Relaxed structures from a DFT study of one HF molecule in amorphous SiO2 of low density

They can include metastable forms, forms that only their symmetry keeps from distorting, and reference structures, such as a clean host or a free molecule. Many lattices were held, and may come from another functional. Learned potentials proposed many of the starting structures, and made any amorphous part.

A cell of the film with one added HF (1 F, 1 H, 72 O and 36 Si atoms), relaxed in r2SCAN+rVV10:
110
Lattice="12.0063 -0.0987 -0.417 -0.0958 12.1549 0.129 -0.4126 0.1279 12.502" pbc="T T T"
O 10.182 1.243 -0.231
O 7.85 2.485 -0.071
Si 7.533 4.05 -0.015
O 1.925 4.362 0.053
Si 10.803 10.166 0.094
O 11.816 11.428 0.126
O 11.699 8.799 0.213
O 1.582 7.014 0.265
O 7.91 12.029 0.272
O 8.879 4.867 0.402
O 0.761 1.891 0.47
Si 0.607 3.506 0.488
Si 1.3 8.54 0.7
O 7.252 9.517 0.715
Si 7.132 7.906 0.789
O 6.406 4.298 1.124
O 9.702 10.311 1.265
Si 8.127 10.761 1.265
O 8.496 7.31 1.445
Si 9.091 5.824 1.701
O 5.851 7.531 1.716
O 0.186 3.995 1.951
O 10.639 5.947 2.124
O 1.765 8.692 2.235
Si 6.686 4.463 2.708
O 7.697 11.138 2.788
O 8.183 5.119 2.869
Si -0.032 5.22 2.963
O 1.231 6.227 3.022
Si 5.278 7.041 3.155
O 3.692 7.25 3.24
O 5.563 5.448 3.313
Si 2.12 7.549 3.342
O 6.667 2.996 3.379
O 8.527 1.107 4.019
O 11.77 4.431 3.984
Si 8.325 11.629 4.209
O 6.018 7.881 4.347
O 9.693 10.764 4.402
O 8.644 8.282 4.512
Si 7.478 2.247 4.556
O 11.291 8.615 4.731
O 1.773 8.083 4.826
Si 9.847 9.27 5.034
Si 7.337 7.606 5.243
O 8.258 3.388 5.367
Si 11.384 5 5.436
O 7.378 5.992 5.388
O 6.405 1.511 5.52
O 9.848 5.446 5.474
O 7.436 11.327 5.554
Si 8.414 4.88 5.931
Si 0.536 7.967 5.866
O 0.261 6.405 6.166
Si 6.493 0.092 6.292
O 4.982 11.471 6.305
O 11.585 3.821 6.494
O 9.724 9.386 6.647
O 7.362 8.229 6.761
O 3.309 9.502 7.154
O 2.526 12.031 7.167
O 0.9 8.615 7.306
Si 3.803 11.027 7.295
O 8.223 4.771 7.535
Si 8.78 8.451 7.562
O 1.326 2.138 7.698
O 6.911 0.427 7.839
O 9.509 7.022 7.798
O 10.784 1.665 7.874
Si -0.061 2.896 8.07
Si 1.825 0.684 8.197
Si 2.241 8.806 8.176
Si 8.826 5.802 8.624
O 2.854 7.412 8.741
Si 11.105 0.363 8.801
O 4.408 11.124 8.792
O 0.4 12.004 8.772
O 9.78 11.48 8.915
O 8.628 9.101 9.006
O 2.881 0.903 9.425
O 9.911 4.988 9.45
Si 6.938 0.358 9.469
O 0.116 3.684 9.461
O 1.974 9.734 9.508
O 7.71 6.465 9.561
O 5.142 6.599 9.775
Si 8.852 10.467 9.79
Si 11.328 4.587 10.031
O 7.349 11.026 9.995
Si 4.017 12.112 10.016
Si 3.679 7.141 10.117
O 5.502 0.735 10.158
O 11.424 0.846 10.308
O 8.01 1.298 10.267
Si 6.5 6.318 10.599
O 0.32 5.942 10.663
O 3.743 8.529 10.975
Si 2.71 9.777 10.979
O 6.53 4.778 11.115
O 2.932 6.061 11.053
O 9.591 10.211 11.196
O 3.503 11.168 11.224
O 11.066 3.876 11.462
F 9.923 6.991 11.591
Si 1.506 5.914 11.768
O 6.56 7.378 11.822
Si 11.275 0.898 11.906
Si 8.201 1.314 11.898
H 10.43 7.683 12.002
O 1.639 9.656 12.179

A cell of the film with one added HF (1 F, 1 H, 72 O and 36 Si atoms), relaxed in r2SCAN+rVV10:
110
Lattice="12.0063 -0.0987 -0.417 -0.0958 12.1549 0.129 -0.4126 0.1279 12.502" pbc="T T T"
O 10.201 1.203 -0.3
O 7.899 2.519 -0.122
Si 7.568 4.075 -0.037
O 1.924 4.33 0
Si 10.812 10.125 0.1
O 11.823 11.397 0.108
O 1.618 6.992 0.3
O 11.692 8.778 0.265
O 7.902 12.058 0.273
O 8.893 4.94 0.36
O 0.771 1.865 0.469
Si 0.623 3.478 0.497
Si 1.271 8.518 0.714
O 7.253 9.532 0.72
Si 7.155 7.919 0.788
O 6.443 4.288 1.113
O 9.702 10.334 1.264
Si 8.133 10.782 1.252
O 8.539 7.334 1.419
Si 9.112 5.838 1.701
O 5.887 7.52 1.721
O 0.281 3.99 1.968
O 10.663 5.918 2.115
O 1.784 8.688 2.237
F 9.784 2.607 2.29
Si 6.707 4.47 2.695
O 7.699 11.167 2.78
H 9.479 1.966 2.922
O 8.181 5.163 2.862
Si -0.004 5.203 2.971
O 1.242 6.231 3.048
Si 5.291 7.032 3.153
O 3.709 7.248 3.24
O 5.567 5.436 3.303
Si 2.135 7.551 3.344
O 6.692 3.004 3.381
O 8.546 1.112 4.033
O 11.797 4.422 3.996
Si 8.323 11.612 4.209
O 6.03 7.865 4.35
O 9.691 10.753 4.4
O 8.652 8.267 4.504
Si 7.471 2.262 4.576
O 11.3 8.605 4.701
O 1.794 8.085 4.833
Si 9.858 9.252 5.02
Si 7.348 7.593 5.244
O 8.275 3.38 5.386
Si 11.395 5.001 5.435
O 7.383 5.978 5.41
O 6.405 1.506 5.519
O 9.857 5.451 5.46
O 7.434 11.334 5.551
Si 8.436 4.878 5.942
Si 0.544 7.967 5.854
O 0.267 6.408 6.17
Si 6.484 0.086 6.295
O 4.975 11.472 6.294
O 11.567 3.825 6.503
O 9.746 9.367 6.634
O 7.382 8.225 6.757
O 3.263 9.544 7.129
O 2.542 12.101 7.157
O 0.875 8.63 7.295
Si 3.784 11.056 7.284
O 8.265 4.753 7.549
Si 8.8 8.445 7.558
O 6.898 0.414 7.838
O 1.323 2.183 7.761
O 9.518 7.011 7.81
O 10.776 1.667 7.884
Si -0.087 2.917 8.096
Si 1.825 0.712 8.204
Si 2.218 8.83 8.16
Si 8.804 5.813 8.642
O 2.85 7.434 8.699
O 0.399 12.005 8.72
Si 11.12 0.355 8.795
O 4.389 11.126 8.783
O 9.789 11.479 8.929
O 8.647 9.103 8.996
O 2.868 0.896 9.448
Si 6.927 0.339 9.471
O 0.033 3.731 9.477
O 7.665 6.508 9.528
O 1.952 9.739 9.502
O 9.827 5.039 9.584
O 5.109 6.599 9.779
Si 8.861 10.462 9.799
O 7.351 11.01 9.99
Si 4.002 12.094 10.024
Si 11.266 4.597 10.09
Si 3.639 7.14 10.09
O 5.493 0.707 10.166
O 7.998 1.291 10.245
O 11.495 0.828 10.291
Si 6.474 6.342 10.591
O 0.227 5.975 10.733
O 2.865 6.046 10.981
O 3.707 8.511 10.968
Si 2.675 9.762 10.982
O 6.535 4.804 11.104
O 9.583 10.184 11.205
O 3.487 11.145 11.226
O 11.041 3.859 11.512
Si 1.477 5.91 11.771
O 6.569 7.403 11.812
Si 11.301 0.864 11.889
Si 8.217 1.322 11.873
O 1.604 9.629 12.171

A cell of the film with one added HF (1 F, 1 H, 72 O and 36 Si atoms), relaxed in r2SCAN+rVV10:
110
Lattice="12.0063 -0.0987 -0.417 -0.0958 12.1549 0.129 -0.4126 0.1279 12.502" pbc="T T T"
O 10.191 1.212 -0.212
O 7.914 2.528 -0.069
Si 7.575 4.085 -0.027
O 1.891 4.348 0.05
Si 10.809 10.122 0.124
O 11.814 11.399 0.139
O 1.623 7.008 0.323
O 11.697 8.784 0.305
O 7.887 12.059 0.302
O 8.909 4.946 0.368
O 0.763 1.866 0.516
Si 0.597 3.478 0.522
Si 1.278 8.532 0.741
O 7.234 9.537 0.711
Si 7.131 7.927 0.785
O 6.454 4.321 1.122
O 9.685 10.322 1.272
Si 8.117 10.776 1.275
O 8.513 7.345 1.423
Si 9.114 5.865 1.699
O 5.869 7.533 1.73
O 0.197 3.99 1.984
O 10.666 5.974 2.105
O 1.803 8.688 2.262
Si 6.733 4.463 2.707
O 7.683 11.127 2.806
O 8.219 5.146 2.865
Si -0.023 5.231 2.977
O 1.249 6.221 3.055
Si 5.298 7.035 3.163
O 5.608 5.444 3.329
O 3.716 7.224 3.265
O 6.731 2.999 3.376
Si 2.144 7.543 3.363
O 8.547 1.087 4.034
O 11.735 4.452 3.994
Si 8.324 11.611 4.224
O 6.038 7.856 4.37
O 9.688 10.733 4.404
O 8.668 8.236 4.511
Si 7.507 2.238 4.572
O 11.31 8.595 4.698
O 1.804 8.07 4.852
Si 9.867 9.24 5.022
Si 7.363 7.585 5.256
O 8.313 3.37 5.378
O 7.365 5.955 5.424
O 6.435 1.5 5.527
Si 11.38 5.012 5.455
O 9.845 5.473 5.515
H 5.715 5.018 5.636
O 7.444 11.31 5.577
Si 0.548 7.966 5.868
F 5.353 4.239 6.018
Si 8.434 4.851 5.967
O 0.268 6.407 6.188
Si 6.505 0.089 6.31
O 4.986 11.484 6.323
O 11.577 3.816 6.495
O 9.766 9.338 6.638
O 7.402 8.2 6.772
O 3.259 9.564 7.147
O 2.551 12.121 7.2
O 0.872 8.641 7.305
Si 3.793 11.074 7.311
O 8.25 4.743 7.571
Si 8.819 8.431 7.575
O 1.339 2.207 7.814
O 6.918 0.415 7.861
O 10.788 1.679 7.911
O 9.526 6.995 7.851
Si -0.082 2.932 8.111
Si 2.214 8.845 8.173
Si 1.847 0.737 8.253
Si 8.78 5.806 8.666
O 2.838 7.443 8.705
Si 11.128 0.374 8.831
O 4.399 11.125 8.811
O 0.424 12.033 8.789
O 9.812 11.481 8.945
O 8.665 9.107 9.003
Si 6.949 0.342 9.491
O 2.896 0.909 9.491
O 0.012 3.778 9.476
O 7.629 6.52 9.524
O 1.95 9.745 9.522
O 9.776 5.027 9.635
O 5.073 6.571 9.802
Si 8.883 10.462 9.811
O 7.377 11.015 10.012
Si 11.228 4.599 10.115
Si 3.607 7.128 10.101
Si 4.023 12.093 10.055
O 5.517 0.699 10.198
O 11.454 0.857 10.336
O 8.014 1.295 10.285
Si 6.449 6.334 10.595
O 0.166 5.986 10.793
O 2.812 6.034 10.975
O 3.683 8.492 10.991
Si 2.674 9.762 11.001
O 6.546 4.797 11.108
O 9.606 10.173 11.214
O 3.502 11.134 11.248
O 11.023 3.825 11.52
Si 1.442 5.918 11.797
O 6.544 7.393 11.819
Si 11.286 0.87 11.936
Si 8.213 1.32 11.914
O 1.601 9.645 12.194

A cell of the film with one added HF (1 F, 1 H, 72 O and 36 Si atoms), relaxed in r2SCAN+rVV10:
110
Lattice="12.0063 -0.0987 -0.417 -0.0958 12.1549 0.129 -0.4126 0.1279 12.502" pbc="T T T"
O 10.192 1.197 -0.232
O 7.897 2.492 -0.114
Si 7.553 4.048 -0.058
O 1.908 4.312 0.02
Si 10.813 10.093 0.091
O 11.813 11.375 0.108
O 8.89 4.914 0.312
O 1.627 6.979 0.282
O 11.706 8.757 0.263
O 7.897 12.023 0.268
O 0.767 1.839 0.477
Si 0.606 3.45 0.486
Si 1.285 8.504 0.706
O 7.231 9.506 0.687
Si 7.113 7.896 0.764
O 6.443 4.276 1.098
O 9.689 10.283 1.24
Si 8.121 10.741 1.246
O 8.502 7.304 1.375
Si 9.107 5.825 1.65
O 5.858 7.5 1.709
O 0.205 3.965 1.944
O 10.66 5.937 2.047
O 1.81 8.664 2.224
Si 6.728 4.435 2.683
O 8.225 5.098 2.816
O 7.697 11.104 2.776
Si -0.024 5.209 2.933
O 1.239 6.208 3.015
Si 5.295 6.999 3.154
O 3.711 7.191 3.237
O 5.601 5.409 3.292
Si 2.145 7.521 3.331
O 6.728 2.969 3.355
O 11.742 4.429 3.95
O 8.558 1.063 4.004
Si 8.338 11.586 4.195
O 6.037 7.841 4.337
O 9.702 10.714 4.383
Si 7.523 2.214 4.541
O 8.652 8.238 4.494
O 11.302 8.557 4.688
O 1.798 8.06 4.814
Si 9.862 9.217 5.004
Si 7.349 7.553 5.237
O 7.429 5.941 5.345
O 8.313 3.348 5.355
Si 11.415 4.972 5.424
O 6.442 1.489 5.506
O 9.885 5.421 5.518
O 7.451 11.296 5.545
Si 0.554 7.935 5.84
Si 8.444 4.84 5.928
O 0.301 6.37 6.155
Si 6.515 0.071 6.281
O 4.995 11.464 6.3
O 11.644 3.761 6.439
O 9.766 9.326 6.622
O 7.399 8.179 6.752
F 5.142 6.18 7.012
O 3.293 9.515 7.132
O 2.559 12.061 7.187
O 0.89 8.609 7.277
Si 3.815 11.029 7.292
O 8.24 4.725 7.536
Si 8.816 8.409 7.544
O 6.928 0.399 7.831
O 1.364 2.152 7.793
O 9.527 6.976 7.821
O 10.806 1.637 7.864
H 5.157 6.339 7.941
Si -0.056 2.885 8.07
Si 2.23 8.808 8.146
Si 1.857 0.681 8.238
Si 8.789 5.778 8.627
O 2.835 7.403 8.7
Si 11.129 0.338 8.798
O 4.426 11.089 8.79
O 0.43 11.987 8.779
O 9.809 11.45 8.908
O 8.663 9.071 8.982
O 0.023 3.735 9.433
Si 6.961 0.316 9.461
O 2.909 0.863 9.472
O 7.637 6.475 9.506
O 1.977 9.714 9.495
O 9.802 5.007 9.586
O 5.086 6.558 9.725
Si 8.884 10.431 9.779
O 7.378 10.985 9.979
Si 4.045 12.057 10.032
Si 11.252 4.57 10.067
Si 3.61 7.106 10.092
O 5.531 0.678 10.17
O 11.438 0.833 10.304
O 8.032 1.262 10.253
Si 6.455 6.305 10.574
O 0.213 5.944 10.737
O 2.858 5.997 10.978
O 3.707 8.465 10.975
Si 2.693 9.736 10.977
O 6.505 4.767 11.083
O 9.61 10.151 11.182
O 3.53 11.1 11.229
O 11.04 3.807 11.477
Si 1.465 5.882 11.77
O 6.507 7.37 11.787
Si 11.282 0.845 11.905
Si 8.216 1.289 11.884
O 1.613 9.615 12.161

A cell of the film with one added HF (1 F, 1 H, 72 O and 36 Si atoms), relaxed in r2SCAN+rVV10:
110
Lattice="12.4494 0.5335 -0.5064 0.535 12.3085 0.1234 -0.499 0.114 12.1183" pbc="T T T"
O 7.387 6.498 -0.127
O 11.619 1.929 -0.027
Si 7.78 3.293 0.041
Si 11.579 10.513 0.043
Si 4.282 9.163 0.074
Si 10.772 3.229 0.423
O 9.205 2.821 0.671
O 11.166 6.376 0.651
Si 6.337 5.65 0.79
O 2.928 9.69 0.784
O 10.363 10.085 1.011
O 6.955 4.188 1.114
O 1.232 7.673 1.215
Si 2.05 6.273 1.265
O 5.177 8.549 1.274
O 0.445 10.139 1.484
O 11.469 3.985 1.692
Si 1.7 9.158 1.681
Si 11.982 5.534 1.796
O 1.126 5.143 1.963
O 3.425 6.592 2.07
O 6.02 6.329 2.227
Si 4.814 7.396 2.366
Si 10.3 9.869 2.611
O 8.756 9.579 3.033
O 11.279 8.664 3.056
O 2.141 9.08 3.223
O 11.698 6.112 3.275
O 10.799 11.205 3.411
O 4.623 8.116 3.789
O 6.647 10.894 4.025
Si 11.685 7.505 4.105
O 3.974 10.664 4.07
Si 3.421 9.141 4.202
Si 7.965 10.024 4.375
O 9.522 0.934 4.807
Si 5.271 11.241 4.83
Si 10.39 11.665 4.909
O 4.728 0.528 4.989
O 0.692 7.237 5.26
O 10.579 7.482 5.288
O 7.507 8.759 5.254
O 9.021 10.873 5.296
O 7.03 1.65 5.563
O 2.919 8.666 5.648
Si 8.616 1.767 5.847
O 9.032 3.329 5.753
O 11.575 11.33 5.959
Si 5.595 1.222 6.177
O 5.238 10.437 6.244
Si 1.71 7.871 6.353
O 4.839 2.509 6.785
O 7.536 5.271 6.806
Si 10.193 7.056 6.8
Si 7.434 8.482 6.845
Si 8.876 4.406 6.946
O 10.101 5.442 6.902
F 3.116 12.452 6.986
O 6.199 7.455 7.101
O 2.326 6.666 7.245
O 0.936 9.005 7.213
Si 12.486 10.793 7.16
O 8.843 7.8 7.27
O 8.933 1.218 7.354
H 2.325 12.109 7.386
O 6.391 12.411 7.463
Si 5.953 10.854 7.633
O 5.177 5 7.677
Si 6.427 5.988 7.736
O 7.211 9.827 7.74
O 11.356 7.465 7.822
Si 4.473 3.571 7.945
O 2.911 4.029 7.894
O 1.013 11.468 8.267
O 8.778 3.61 8.356
Si 2.389 5.494 8.37
O 11.606 10.307 8.44
Si 8.666 2.033 8.738
O 0.884 5.289 8.921
O 4.968 10.709 8.897
O 7.202 1.633 9.282
O 6.832 6.266 9.277
O 4.921 2.94 9.38
Si -0.112 6.408 9.492
O 3.332 5.975 9.6
Si 12.374 9.693 9.747
O 9.801 1.739 9.818
Si 1.383 11.659 9.88
O 0.66 7.759 9.953
O 2.936 12.067 10.002
Si 5.83 1.81 10.13
Si 4.47 11.536 10.194
O 4.944 0.468 10.296
O 11.614 6.364 10.275
O -0.14 0.409 10.476
O 9.067 6.578 10.593
O 1.117 10.217 10.574
Si 7.575 5.974 10.661
Si 10.91 1.105 10.787
O 7.571 4.362 10.874
O 11.334 9.541 10.976
Si 3.342 6.42 11.139
Si 10.415 5.987 11.241
O 3.5 8.038 11.183
O 10.334 4.375 11.297
O 4.495 10.513 11.45
O 10.819 12.02 11.414
O 6.316 2.223 11.629
O 1.966 5.951 11.879
O 4.523 5.668 11.959

A cell of the film with one added HF (1 F, 1 H, 72 O and 36 Si atoms), relaxed in r2SCAN+rVV10:
110
Lattice="12.4494 0.5335 -0.5064 0.535 12.3085 0.1234 -0.499 0.114 12.1183" pbc="T T T"
O 7.396 6.506 -0.115
O 11.637 1.954 -0.043
Si 7.787 3.297 0.044
Si 11.574 10.517 0.034
Si 4.27 9.167 0.075
Si 10.778 3.239 0.414
O 9.213 2.826 0.666
O 11.168 6.388 0.653
Si 6.343 5.653 0.795
O 2.912 9.683 0.781
O 10.35 10.09 0.997
O 6.962 4.191 1.118
O 1.231 7.66 1.225
Si 2.054 6.265 1.265
O 5.166 8.554 1.277
O 0.427 10.119 1.506
O 11.466 3.993 1.69
Si 1.689 9.148 1.684
Si 11.984 5.539 1.792
O 1.129 5.133 1.957
O 3.428 6.583 2.075
O 6.022 6.333 2.23
Si 4.813 7.395 2.365
Si 10.292 9.879 2.596
O 8.746 9.588 3.026
O 11.269 8.675 3.052
O 2.147 9.075 3.224
O 11.706 6.122 3.27
O 10.781 11.216 3.398
O 4.629 8.113 3.792
O 6.647 10.915 4.043
Si 11.686 7.516 4.096
O 3.973 10.656 4.1
Si 3.42 9.128 4.207
Si 7.967 10.034 4.371
O 9.508 0.937 4.8
Si 5.271 11.231 4.851
Si 10.387 11.668 4.902
O 4.683 0.513 5.049
O 7.497 8.769 5.249
O 0.691 7.247 5.254
O 10.581 7.486 5.281
O 9.017 10.875 5.299
O 7.016 1.647 5.549
O 9.011 3.333 5.748
O 2.927 8.652 5.654
Si 8.606 1.768 5.842
O 11.564 11.319 5.944
Si 5.601 1.223 6.196
O 5.249 10.429 6.273
Si 1.702 7.878 6.358
O 4.829 2.493 6.819
O 7.55 5.285 6.827
Si 10.211 7.051 6.793
Si 7.449 8.467 6.831
O 10.109 5.44 6.888
Si 8.885 4.404 6.95
O 6.208 7.461 7.11
O 2.314 6.667 7.247
O 0.934 9.016 7.205
Si 12.483 10.809 7.157
O 8.913 1.216 7.346
O 8.86 7.807 7.264
O 6.413 12.405 7.475
O 5.19 4.996 7.68
O 7.25 9.825 7.748
Si 5.971 10.854 7.653
Si 6.433 5.991 7.752
O 11.37 7.456 7.816
O 2.915 4.037 7.896
Si 4.474 3.578 7.969
O 0.962 11.489 8.257
O 8.801 3.603 8.354
Si 2.388 5.502 8.377
O 11.594 10.282 8.42
Si 8.67 2.023 8.739
O 0.891 5.291 8.941
O 4.995 10.705 8.914
H 8.388 10.444 8.958
O 7.19 1.672 9.271
O 6.824 6.283 9.292
O 4.909 2.951 9.406
Si -0.102 6.421 9.5
O 3.344 5.98 9.598
Si 12.376 9.711 9.735
F 8.712 10.977 9.668
O 9.807 1.731 9.814
Si 1.379 11.678 9.831
O 0.669 7.771 9.951
O 2.945 12.071 9.955
Si 5.832 1.817 10.141
Si 4.467 11.544 10.202
O 4.94 0.477 10.295
O 11.615 6.383 10.279
O -0.115 0.436 10.468
O 9.066 6.59 10.591
O 1.117 10.24 10.553
Si 7.577 5.982 10.671
Si 10.935 1.115 10.777
O 7.567 4.37 10.876
O 11.349 9.547 10.974
Si 3.351 6.424 11.139
Si 10.416 6.003 11.242
O 3.507 8.042 11.18
O 10.33 4.393 11.294
O 10.861 12.039 11.433
O 4.479 10.524 11.458
O 6.321 2.224 11.639
O 1.976 5.952 11.878
O 4.533 5.673 11.959

A cell of the film with one added HF (1 F, 1 H, 72 O and 36 Si atoms), relaxed in r2SCAN+rVV10:
110
Lattice="12.4494 0.5335 -0.5064 0.535 12.3085 0.1234 -0.499 0.114 12.1183" pbc="T T T"
O 7.402 6.501 -0.124
O 11.626 1.928 -0.025
Si 11.582 10.515 0.036
Si 7.789 3.296 0.056
Si 4.278 9.177 0.075
Si 10.781 3.225 0.424
O 11.165 6.376 0.647
O 9.213 2.824 0.682
Si 6.35 5.659 0.795
O 2.919 9.692 0.78
O 10.359 10.077 0.997
O 6.963 4.196 1.124
O 1.234 7.672 1.22
Si 2.055 6.275 1.264
O 5.173 8.561 1.276
O 0.437 10.138 1.496
O 11.478 3.986 1.69
Si 1.694 9.16 1.68
Si 11.986 5.536 1.791
O 1.131 5.143 1.956
O 3.431 6.593 2.071
O 6.028 6.342 2.229
Si 4.816 7.404 2.365
Si 10.288 9.872 2.598
O 8.74 9.583 3.02
O 11.268 8.672 3.058
O 2.143 9.082 3.221
O 11.701 6.119 3.267
O 10.775 11.214 3.391
O 4.627 8.123 3.789
O 6.638 10.907 4.044
Si 11.686 7.51 4.098
O 3.967 10.667 4.09
Si 3.418 9.139 4.204
Si 7.958 10.024 4.369
O 9.514 0.926 4.812
Si 5.264 11.239 4.85
Si 10.385 11.656 4.901
O 4.69 0.525 5.037
O 0.697 7.233 5.25
O 7.496 8.757 5.245
O 10.586 7.478 5.287
O 9.011 10.87 5.289
O 7.021 1.649 5.561
O 2.922 8.658 5.648
O 9.019 3.322 5.754
Si 8.613 1.759 5.852
O 11.562 11.286 5.935
Si 5.602 1.22 6.195
Si 1.705 7.873 6.35
O 5.219 10.451 6.273
O 4.827 2.497 6.818
O 7.521 5.252 6.817
Si 10.199 7.047 6.795
Si 7.442 8.475 6.836
Si 8.873 4.397 6.949
O 10.093 5.436 6.889
O 6.203 7.453 7.102
O 2.337 6.658 7.231
O 0.93 8.991 7.213
Si 12.481 10.794 7.154
O 8.846 7.79 7.26
O 8.915 1.213 7.36
O 6.404 12.409 7.477
O 5.152 5.015 7.673
Si 6.423 5.988 7.741
O 7.227 9.819 7.732
Si 5.973 10.848 7.65
O 11.361 7.442 7.822
O 2.905 4.016 7.936
Si 4.494 3.576 7.972
H 1.724 2.766 8.119
F 1.176 1.998 8.203
O 0.959 11.471 8.247
O 8.781 3.607 8.361
Si 2.4 5.524 8.384
O 11.589 10.271 8.421
Si 8.672 2.031 8.747
O 0.902 5.296 8.933
O 4.996 10.711 8.916
O 7.204 1.64 9.295
O 6.82 6.255 9.284
O 4.937 2.959 9.407
Si -0.106 6.415 9.501
O 3.356 5.987 9.603
Si 12.387 9.711 9.732
O 9.805 1.737 9.825
Si 1.38 11.691 9.813
O 0.667 7.763 9.954
O 2.945 12.066 9.966
Si 5.84 1.812 10.153
Si 4.464 11.545 10.2
O 4.94 0.481 10.301
O 11.625 6.359 10.28
O -0.126 0.415 10.482
O 1.124 10.242 10.538
O 9.072 6.571 10.579
Si 7.58 5.969 10.662
Si 10.929 1.105 10.783
O 7.571 4.358 10.882
O 11.354 9.55 10.971
Si 3.357 6.434 11.146
Si 10.419 5.983 11.237
O 3.512 8.05 11.181
O 10.333 4.372 11.297
O 10.822 12.026 11.417
O 4.494 10.53 11.462
O 6.322 2.222 11.651
O 1.98 5.96 11.877
O 4.537 5.678 11.962

A cell of the film with one added HF (1 F, 1 H, 72 O and 36 Si atoms), relaxed in r2SCAN+rVV10:
110
Lattice="12.4494 0.5335 -0.5064 0.535 12.3085 0.1234 -0.499 0.114 12.1183" pbc="T T T"
O 7.391 6.505 -0.128
O 11.619 1.923 -0.019
Si 11.584 10.51 0.036
Si 7.782 3.297 0.053
Si 4.265 9.176 0.07
Si 10.774 3.221 0.426
O 11.192 6.374 0.633
O 9.205 2.825 0.684
Si 6.341 5.66 0.79
O 2.911 9.687 0.787
O 10.357 10.074 0.992
O 6.954 4.197 1.119
O 1.228 7.665 1.236
Si 2.054 6.272 1.277
O 5.171 8.564 1.266
O 0.434 10.134 1.503
O 11.473 3.985 1.69
Si 1.689 9.155 1.692
Si 11.992 5.531 1.79
O 1.14 5.133 1.972
O 3.433 6.598 2.074
O 6.026 6.347 2.224
Si 4.818 7.411 2.361
Si 10.287 9.873 2.594
O 11.268 8.671 3.046
O 8.74 9.583 3.018
O 2.139 9.082 3.232
O 11.7 6.12 3.262
O 10.777 11.211 3.392
O 4.632 8.132 3.784
O 6.634 10.898 4.035
Si 11.679 7.512 4.091
O 3.961 10.669 4.099
Si 3.419 9.138 4.21
Si 7.958 10.024 4.366
O 9.521 0.932 4.808
Si 5.266 11.238 4.848
Si 10.382 11.66 4.899
O 4.702 0.525 5.031
O 7.502 8.758 5.246
O 0.682 7.246 5.256
O 10.569 7.48 5.269
O 9.006 10.877 5.284
O 7.033 1.652 5.556
O 2.927 8.641 5.651
O 9.037 3.327 5.759
Si 8.624 1.765 5.852
O 11.553 11.293 5.943
Si 5.613 1.223 6.189
O 5.224 10.451 6.271
Si 1.696 7.88 6.354
O 4.837 2.497 6.808
O 7.551 5.266 6.815
Si 10.199 7.054 6.782
Si 7.447 8.477 6.837
O 10.111 5.445 6.897
Si 8.896 4.398 6.958
O 6.212 7.452 7.1
O 0.94 9.018 7.21
Si 12.478 10.806 7.159
O 2.296 6.663 7.251
O 8.856 7.802 7.264
O 8.922 1.216 7.359
O 6.412 12.41 7.471
Si 5.978 10.851 7.647
O 5.181 5.005 7.673
Si 6.441 5.985 7.737
O 7.229 9.82 7.735
O 11.383 7.457 7.787
O 2.917 4.028 7.903
Si 4.486 3.577 7.959
F 12.029 3.412 8.262
O 0.946 11.492 8.259
O 8.776 3.61 8.367
Si 2.396 5.497 8.369
O 11.6 10.269 8.43
Si 8.678 2.033 8.747
H 0.1 3.667 8.8
O 0.876 5.255 8.917
O 4.992 10.717 8.908
Si 12.333 6.945 8.975
O 7.208 1.639 9.293
O 6.832 6.264 9.281
O 4.931 2.954 9.395
O 3.317 5.979 9.607
Si 12.4 9.695 9.732
O 9.804 1.725 9.828
Si 1.381 11.672 9.829
O 0.673 7.741 9.948
O 2.941 12.084 9.945
Si 5.839 1.816 10.142
O 11.606 6.337 10.243
Si 4.461 11.552 10.191
O 4.94 0.48 10.298
O -0.115 0.388 10.511
O 1.155 10.211 10.529
O 9.07 6.576 10.592
Si 7.578 5.973 10.663
Si 10.927 1.101 10.787
O 7.569 4.363 10.883
O 11.374 9.541 10.975
Si 3.339 6.43 11.147
Si 10.418 5.974 11.231
O 3.494 8.046 11.18
O 10.328 4.367 11.299
O 4.468 10.532 11.45
O 10.823 12.018 11.415
O 6.317 2.225 11.644
O 1.966 5.956 11.887
O 4.526 5.679 11.959
